Relaxed structures from a DFT study of NH2 adsorbed on Mo(110) precovered with 1.1 C6H6 per nm²

They can include metastable forms and reference structures, such as a clean host or a free molecule. Learned potentials proposed many of the starting structures, and made any amorphous part.

A slab (C12H14Mo100N), relaxed in rev-vdW-DF2 with the first 50 atoms held:
127
Lattice="13.6343 0 0 -4.5448 12.8545 0 0 0 22.5" pbc="T T F"
Mo 0 0 6
Mo 2.727 0 6
Mo 5.454 0 6
Mo 8.181 0 6
Mo 10.907 0 6
Mo -0.909 2.571 6
Mo 1.818 2.571 6
Mo 4.545 2.571 6
Mo 7.272 2.571 6
Mo 9.998 2.571 6
Mo -1.818 5.142 6
Mo 0.909 5.142 6
Mo 3.636 5.142 6
Mo 6.363 5.142 6
Mo 9.089 5.142 6
Mo -2.727 7.713 6
Mo 0 7.713 6
Mo 2.727 7.713 6
Mo 5.454 7.713 6
Mo 8.181 7.713 6
Mo -3.636 10.284 6
Mo -0.909 10.284 6
Mo 1.818 10.284 6
Mo 4.545 10.284 6
Mo 7.272 10.284 6
Mo 0.909 1.286 8.226
Mo 3.636 1.286 8.226
Mo 6.363 1.286 8.226
Mo 9.089 1.286 8.226
Mo 11.816 1.286 8.226
Mo 0 3.856 8.226
Mo 2.727 3.856 8.226
Mo 5.454 3.856 8.226
Mo 8.181 3.856 8.226
Mo 10.907 3.856 8.226
Mo -0.909 6.427 8.226
Mo 1.818 6.427 8.226
Mo 4.545 6.427 8.226
Mo 7.272 6.427 8.226
Mo 9.999 6.427 8.226
Mo -1.818 8.998 8.226
Mo 0.909 8.998 8.226
Mo 3.636 8.998 8.226
Mo 6.363 8.998 8.226
Mo 9.089 8.998 8.226
Mo -2.727 11.569 8.226
Mo 0 11.569 8.226
Mo 2.727 11.569 8.226
Mo 5.454 11.569 8.226
Mo 8.181 11.569 8.226
Mo 4.539 2.566 10.436
Mo 9.991 2.556 10.437
Mo -1.814 5.142 10.44
Mo 3.647 5.131 10.442
Mo 6.364 5.146 10.449
Mo 0.007 7.719 10.44
Mo 8.177 7.718 10.43
Mo 1.821 10.284 10.441
Mo 9.99 10.298 10.444
Mo -4.524 12.849 10.45
Mo -1.805 12.848 10.446
Mo 1.804 2.576 10.465
Mo 7.263 2.574 10.46
Mo 12.712 2.573 10.462
Mo 9.097 5.14 10.462
Mo 0.905 5.157 10.461
Mo -2.714 7.711 10.47
Mo 2.712 7.71 10.475
Mo 5.446 7.718 10.451
Mo -0.903 10.269 10.471
Mo 4.529 10.295 10.467
Mo 7.268 10.291 10.459
Mo 0.923 12.846 10.464
Mo 3.646 12.849 10.452
Mo 6.386 12.843 10.483
Mo 6.369 8.937 12.544
Mo 0.93 1.256 12.585
Mo 3.647 1.288 12.588
Mo 6.351 1.336 12.565
Mo 9.097 1.303 12.563
Mo 11.86 1.318 12.555
Mo 2.765 3.832 12.586
Mo 5.45 3.86 12.614
Mo 8.165 3.864 12.582
Mo 1.856 6.367 12.565
Mo 4.556 6.402 12.593
Mo 7.277 6.403 12.61
Mo 9.927 6.458 12.605
Mo -1.877 9.007 12.562
Mo 3.651 8.972 12.642
Mo 9.072 8.99 12.592
Mo -2.753 11.57 12.596
Mo -0.01 11.585 12.643
Mo 5.498 11.632 12.648
Mo 0.036 3.843 12.739
Mo 10.905 3.863 12.68
Mo -0.913 6.404 12.663
Mo 0.898 8.989 12.697
Mo 8.185 11.519 12.704
Mo 2.757 11.582 12.72
N 6.811 11.519 14.39
C 11.09 5.593 14.594
C -1.257 6.242 14.847
H 10.199 6.216 14.849
C 2.435 8.973 14.772
C 3.27 10.166 14.779
C 0.4 10.39 14.769
C 1.236 11.586 14.774
C 12.123 3.366 14.869
C -0.189 3.965 14.93
C 10.939 4.169 14.873
C -0.087 5.414 14.864
C 1.004 9.088 14.913
C 2.665 11.468 14.931
H 6.886 10.676 14.969
H 6.779 12.33 15.017
H 2.887 8.04 15.12
H 4.298 10.064 15.133
H -0.63 10.492 15.123
H 0.784 12.517 15.128
H 12.04 2.324 15.201
H 0.857 5.851 15.21
H 10.018 3.79 15.318
H -1.249 7.22 15.331
H 0.619 3.405 15.405
H 0.461 8.3 15.434
H 3.218 12.261 15.433

A slab (C12H14Mo100N), relaxed in rev-vdW-DF2 with the first 50 atoms held:
127
Lattice="13.6343 0 0 -4.5448 12.8545 0 0 0 22.5" pbc="T T F"
Mo 0 0 6
Mo 2.727 0 6
Mo 5.454 0 6
Mo 8.181 0 6
Mo 10.907 0 6
Mo -0.909 2.571 6
Mo 1.818 2.571 6
Mo 4.545 2.571 6
Mo 7.272 2.571 6
Mo 9.998 2.571 6
Mo -1.818 5.142 6
Mo 0.909 5.142 6
Mo 3.636 5.142 6
Mo 6.363 5.142 6
Mo 9.089 5.142 6
Mo -2.727 7.713 6
Mo 0 7.713 6
Mo 2.727 7.713 6
Mo 5.454 7.713 6
Mo 8.181 7.713 6
Mo -3.636 10.284 6
Mo -0.909 10.284 6
Mo 1.818 10.284 6
Mo 4.545 10.284 6
Mo 7.272 10.284 6
Mo 0.909 1.286 8.226
Mo 3.636 1.286 8.226
Mo 6.363 1.286 8.226
Mo 9.089 1.286 8.226
Mo 11.816 1.286 8.226
Mo 0 3.856 8.226
Mo 2.727 3.856 8.226
Mo 5.454 3.856 8.226
Mo 8.181 3.856 8.226
Mo 10.907 3.856 8.226
Mo -0.909 6.427 8.226
Mo 1.818 6.427 8.226
Mo 4.545 6.427 8.226
Mo 7.272 6.427 8.226
Mo 9.999 6.427 8.226
Mo -1.818 8.998 8.226
Mo 0.909 8.998 8.226
Mo 3.636 8.998 8.226
Mo 6.363 8.998 8.226
Mo 9.089 8.998 8.226
Mo -2.727 11.569 8.226
Mo 0 11.569 8.226
Mo 2.727 11.569 8.226
Mo 5.454 11.569 8.226
Mo 8.181 11.569 8.226
Mo 2.729 0.006 10.442
Mo 4.53 2.572 10.439
Mo -1.81 5.138 10.444
Mo 8.181 7.711 10.435
Mo 4.54 10.287 10.439
Mo 9.996 10.281 10.446
Mo 8.203 0 10.45
Mo 10.921 0.011 10.452
Mo 1.8 2.582 10.467
Mo 7.259 2.587 10.466
Mo 9.986 2.567 10.454
Mo 12.703 2.573 10.463
Mo 3.646 5.13 10.455
Mo 6.374 5.135 10.458
Mo 9.109 5.132 10.464
Mo 0.905 5.16 10.461
Mo -2.718 7.703 10.468
Mo 0.007 7.725 10.456
Mo 2.718 7.7 10.454
Mo 5.441 7.722 10.455
Mo -0.917 10.284 10.457
Mo 1.825 10.263 10.461
Mo 7.263 10.29 10.465
Mo -4.541 12.849 10.457
Mo 0.921 12.845 10.466
Mo 6.315 1.262 12.544
Mo 0.943 1.26 12.579
Mo 3.632 1.294 12.612
Mo 9.049 1.291 12.572
Mo 11.845 1.273 12.581
Mo 2.78 3.837 12.585
Mo 1.845 6.409 12.578
Mo 4.568 6.417 12.578
Mo 7.271 6.472 12.559
Mo 9.951 6.461 12.597
Mo -1.835 9.015 12.587
Mo 0.886 9.017 12.582
Mo 6.413 8.97 12.605
Mo 9.104 9.017 12.605
Mo -2.72 11.577 12.617
Mo -0.049 11.585 12.581
Mo 8.21 11.56 12.589
Mo 0.031 3.835 12.739
Mo 8.159 3.807 12.677
Mo 5.457 3.899 12.707
Mo 10.895 3.861 12.682
Mo -0.9 6.412 12.681
Mo 3.636 9.011 12.683
Mo 2.703 11.583 12.735
Mo 5.452 11.569 12.671
N 6.83 3.881 14.398
C 11.107 5.587 14.613
C 5.237 9.807 14.615
C 12.122 3.341 14.844
C 4.233 12.059 14.842
C -0.185 3.933 14.926
C 10.943 4.157 14.87
C -0.073 5.379 14.883
C -1.233 6.218 14.869
H 10.223 6.213 14.872
C 3.941 9.184 14.876
H 6.12 9.179 14.876
C 2.785 10.028 14.88
C 5.408 11.238 14.86
C 2.903 11.474 14.926
H 6.853 3.055 15.005
H 6.764 4.713 14.993
H 8.875 0.249 15.166
H 12.033 2.295 15.168
H 0.875 5.811 15.222
H 1.832 9.601 15.214
H 10.028 3.784 15.334
H -1.194 7.207 15.331
H 3.893 8.192 15.328
H 6.327 11.606 15.318
H 0.619 3.358 15.39
H 2.102 12.049 15.393

A slab (C12H14Mo100N), relaxed in rev-vdW-DF2 with the first 50 atoms held:
127
Lattice="13.6343 0 0 -4.5448 12.8545 0 0 0 22.5" pbc="T T F"
Mo 0 0 6
Mo 2.727 0 6
Mo 5.454 0 6
Mo 8.181 0 6
Mo 10.907 0 6
Mo -0.909 2.571 6
Mo 1.818 2.571 6
Mo 4.545 2.571 6
Mo 7.272 2.571 6
Mo 9.998 2.571 6
Mo -1.818 5.142 6
Mo 0.909 5.142 6
Mo 3.636 5.142 6
Mo 6.363 5.142 6
Mo 9.089 5.142 6
Mo -2.727 7.713 6
Mo 0 7.713 6
Mo 2.727 7.713 6
Mo 5.454 7.713 6
Mo 8.181 7.713 6
Mo -3.636 10.284 6
Mo -0.909 10.284 6
Mo 1.818 10.284 6
Mo 4.545 10.284 6
Mo 7.272 10.284 6
Mo 0.909 1.286 8.226
Mo 3.636 1.286 8.226
Mo 6.363 1.286 8.226
Mo 9.089 1.286 8.226
Mo 11.816 1.286 8.226
Mo 0 3.856 8.226
Mo 2.727 3.856 8.226
Mo 5.454 3.856 8.226
Mo 8.181 3.856 8.226
Mo 10.907 3.856 8.226
Mo -0.909 6.427 8.226
Mo 1.818 6.427 8.226
Mo 4.545 6.427 8.226
Mo 7.272 6.427 8.226
Mo 9.999 6.427 8.226
Mo -1.818 8.998 8.226
Mo 0.909 8.998 8.226
Mo 3.636 8.998 8.226
Mo 6.363 8.998 8.226
Mo 9.089 8.998 8.226
Mo -2.727 11.569 8.226
Mo 0 11.569 8.226
Mo 2.727 11.569 8.226
Mo 5.454 11.569 8.226
Mo 8.181 11.569 8.226
Mo 5.461 0.003 10.448
Mo 7.263 2.572 10.445
Mo 0.917 5.138 10.441
Mo 10.897 7.719 10.442
Mo -0.906 10.278 10.44
Mo 1.809 10.285 10.448
Mo 7.271 10.283 10.441
Mo 0.012 0.001 10.457
Mo 1.796 2.569 10.462
Mo 4.529 2.58 10.465
Mo 9.985 2.588 10.458
Mo 12.717 2.57 10.451
Mo -1.797 5.137 10.463
Mo 6.376 5.127 10.457
Mo 9.107 5.131 10.453
Mo 3.636 5.161 10.459
Mo 0.005 7.702 10.466
Mo 2.732 7.721 10.453
Mo 5.453 7.703 10.458
Mo 8.164 7.718 10.453
Mo 4.554 10.268 10.469
Mo 9.988 10.294 10.465
Mo -1.81 12.846 10.461
Mo 3.641 12.851 10.452
Mo 6.382 12.851 10.458
Mo 9.062 1.244 12.549
Mo 11.79 1.321 12.545
Mo 10.006 6.465 12.548
Mo 0.935 1.281 12.584
Mo 3.676 1.262 12.576
Mo 6.364 1.29 12.613
Mo 5.504 3.828 12.583
Mo 4.564 6.404 12.58
Mo 7.305 6.377 12.56
Mo -0.951 6.458 12.6
Mo -1.79 9.014 12.592
Mo 0.896 9.014 12.588
Mo 3.586 8.998 12.559
Mo 9.104 8.993 12.643
Mo -2.665 11.567 12.569
Mo 0.019 11.57 12.618
Mo 2.7 11.572 12.587
Mo 5.438 11.575 12.646
Mo 2.762 3.832 12.736
Mo 10.894 3.801 12.678
Mo -0.003 3.87 12.682
Mo 8.192 3.894 12.711
Mo 1.825 6.405 12.677
Mo 6.35 8.976 12.717
Mo 8.202 11.587 12.716
N 9.565 3.859 14.398
C 0.213 5.592 14.617
C 1.232 3.346 14.838
C 7.862 8.976 14.781
C 8.704 10.165 14.785
C 5.836 10.403 14.777
C 6.679 11.593 14.773
C 2.559 3.939 14.92
C 0.051 4.162 14.871
C 2.67 5.385 14.865
H -0.67 6.217 14.881
C 1.508 6.225 14.864
C 6.432 9.097 14.93
C 8.108 11.471 14.93
H 9.594 3.032 15.002
H 9.498 4.69 14.995
H 8.309 8.039 15.126
H 9.733 10.057 15.14
H 4.807 10.512 15.13
H 6.229 12.53 15.117
H 1.144 2.301 15.163
H 3.62 5.819 15.2
H -0.861 3.786 15.338
H 1.551 7.212 15.327
H 3.362 3.367 15.39
H 5.878 8.308 15.436
H 8.663 12.26 15.437

A slab (C12H14Mo100N), relaxed in rev-vdW-DF2 with the first 50 atoms held:
127
Lattice="13.6343 0 0 -4.5448 12.8545 0 0 0 22.5" pbc="T T F"
Mo 0 0 6
Mo 2.727 0 6
Mo 5.454 0 6
Mo 8.181 0 6
Mo 10.907 0 6
Mo -0.909 2.571 6
Mo 1.818 2.571 6
Mo 4.545 2.571 6
Mo 7.272 2.571 6
Mo 9.998 2.571 6
Mo -1.818 5.142 6
Mo 0.909 5.142 6
Mo 3.636 5.142 6
Mo 6.363 5.142 6
Mo 9.089 5.142 6
Mo -2.727 7.713 6
Mo 0 7.713 6
Mo 2.727 7.713 6
Mo 5.454 7.713 6
Mo 8.181 7.713 6
Mo -3.636 10.284 6
Mo -0.909 10.284 6
Mo 1.818 10.284 6
Mo 4.545 10.284 6
Mo 7.272 10.284 6
Mo 0.909 1.286 8.226
Mo 3.636 1.286 8.226
Mo 6.363 1.286 8.226
Mo 9.089 1.286 8.226
Mo 11.816 1.286 8.226
Mo 0 3.856 8.226
Mo 2.727 3.856 8.226
Mo 5.454 3.856 8.226
Mo 8.181 3.856 8.226
Mo 10.907 3.856 8.226
Mo -0.909 6.427 8.226
Mo 1.818 6.427 8.226
Mo 4.545 6.427 8.226
Mo 7.272 6.427 8.226
Mo 9.999 6.427 8.226
Mo -1.818 8.998 8.226
Mo 0.909 8.998 8.226
Mo 3.636 8.998 8.226
Mo 6.363 8.998 8.226
Mo 9.089 8.998 8.226
Mo -2.727 11.569 8.226
Mo 0 11.569 8.226
Mo 2.727 11.569 8.226
Mo 5.454 11.569 8.226
Mo 8.181 11.569 8.226
Mo 8.174 0.004 10.447
Mo 7.263 2.576 10.448
Mo 12.719 2.567 10.446
Mo 0.919 5.136 10.443
Mo 2.737 7.718 10.448
Mo 8.162 7.715 10.447
Mo -0.907 10.278 10.448
Mo 7.276 10.28 10.439
Mo 0.02 0.006 10.45
Mo 5.458 0.003 10.451
Mo 1.8 2.569 10.462
Mo 4.528 2.58 10.468
Mo 9.991 2.584 10.464
Mo -1.792 5.136 10.457
Mo 6.379 5.128 10.462
Mo 9.106 5.132 10.459
Mo 3.637 5.156 10.46
Mo 0.011 7.7 10.461
Mo 5.452 7.695 10.452
Mo 10.889 7.725 10.454
Mo 1.815 10.281 10.454
Mo 4.553 10.274 10.471
Mo 9.991 10.299 10.459
Mo -1.81 12.843 10.465
Mo 6.376 12.847 10.46
Mo 10.023 6.449 12.542
Mo 9.072 1.237 12.563
Mo 0.927 1.276 12.581
Mo 3.667 1.256 12.581
Mo 6.371 1.285 12.604
Mo 11.801 1.286 12.56
Mo 5.507 3.836 12.587
Mo 4.568 6.413 12.576
Mo 7.312 6.41 12.585
Mo -0.943 6.454 12.599
Mo -1.77 9.002 12.586
Mo 0.908 9.007 12.587
Mo 3.619 9.001 12.575
Mo -2.697 11.549 12.594
Mo 0.021 11.57 12.613
Mo 2.716 11.566 12.603
Mo 5.402 11.601 12.61
Mo 2.763 3.829 12.737
Mo 10.898 3.8 12.672
Mo -0.006 3.861 12.678
Mo 8.193 3.889 12.707
Mo 1.829 6.404 12.681
Mo 6.376 8.997 12.679
Mo 9.114 8.983 12.734
Mo 8.189 11.559 12.677
N 9.566 3.839 14.394
C 0.212 5.596 14.611
C 6.59 10.786 14.606
C 1.214 3.345 14.848
C 2.543 3.931 14.927
C 0.04 4.167 14.868
C 2.664 5.376 14.882
H -0.669 6.228 14.868
C 1.509 6.222 14.87
C 7.602 8.542 14.871
C 8.929 9.132 14.928
C 6.425 9.357 14.867
C 9.043 10.58 14.874
H 5.703 11.413 14.861
C 7.882 11.416 14.87
H 9.595 3.01 14.996
H 9.499 4.669 14.993
H 1.119 2.3 15.173
H 3.615 5.804 15.219
H 7.508 7.502 15.206
H -3.641 11.014 15.208
H -0.878 3.799 15.329
H 1.554 7.21 15.33
H 5.506 8.991 15.328
H 7.924 12.41 15.32
H 3.347 3.35 15.385
H 9.736 8.565 15.395
